Relaxed structures from a DFT study of one Ni atom on free-standing monolayer h-BN with a single B vacancy, at 6% biaxial tension

They can include metastable forms and reference structures, such as a clean host or a free molecule. Learned potentials proposed many of the starting structures, and made any amorphous part.

A slab (B35N36Ni, net moment 1 μB), relaxed in r2SCAN+rVV10:
72
Lattice="15.8962 0 0 -7.9481 13.7665 0 0 0 14" pbc="T T F"
B 2.707 0.007 0.028
B 5.322 0.006 0.008
B 7.946 0.001 0.006
N 5.315 1.535 0.009
N 7.954 1.529 0.008
N 10.596 1.524 0.012
N 13.255 1.524 0.02
N 2.675 1.557 0.019
B 3.992 2.309 0.01
B 6.634 2.298 0.008
B 9.278 2.292 0.009
B 11.93 2.29 0.015
B -1.319 2.38 0.024
B 1.369 2.41 0.02
N 3.991 3.842 0.007
N 6.634 3.824 0.008
N 9.279 3.82 0.009
N 11.926 3.827 0.012
N -1.332 3.89 0.009
N 1.361 3.912 0.004
B -2.658 4.619 0.008
B 0.01 4.642 0.006
B 2.675 4.634 0.004
B 5.31 4.592 0.006
B 7.955 4.584 0.008
B 10.601 4.585 0.009
N -2.654 6.137 0.006
N 2.658 6.143 0.004
N 5.303 6.115 0.006
N 7.953 6.109 0.008
N 10.601 6.113 0.008
N 0 6.151 0.004
B -1.329 6.901 0.005
B 1.326 6.901 0.004
B 3.975 6.882 0.004
B 6.626 6.871 0.006
B 9.275 6.872 0.008
B 11.92 6.884 0.006
N -3.971 8.406 0.007
N -1.329 8.421 0.005
N 1.315 8.418 0.004
N 3.957 8.392 0.004
N 6.616 8.389 0.007
N 9.276 8.395 0.009
B 5.272 9.132 0.004
B -2.65 9.177 0.006
B -0.008 9.182 0.005
B 2.634 9.167 0.004
B 7.944 9.154 0.01
B 10.604 9.154 0.008
N 5.241 10.631 0.004
N -5.276 10.673 0.011
N -2.644 10.704 0.007
N -0.01 10.706 0.006
N 2.621 10.69 0.004
N 7.937 10.67 0.019
B 3.933 11.436 0.006
B 6.545 11.375 0.02
B 9.295 11.417 0.028
B -3.958 11.462 0.01
B -1.325 11.473 0.006
B 1.307 11.466 0.005
N -3.934 12.999 0.011
N -1.318 13.001 0.007
N 1.306 12.995 0.006
N 3.913 12.974 0.009
B 5.227 13.718 0.024
B 2.619 13.758 0.008
N 0.05 1.794 0.067
N 6.419 12.825 0.067
N -6.464 12.909 0.078
Ni 15.835 0.035 0.483
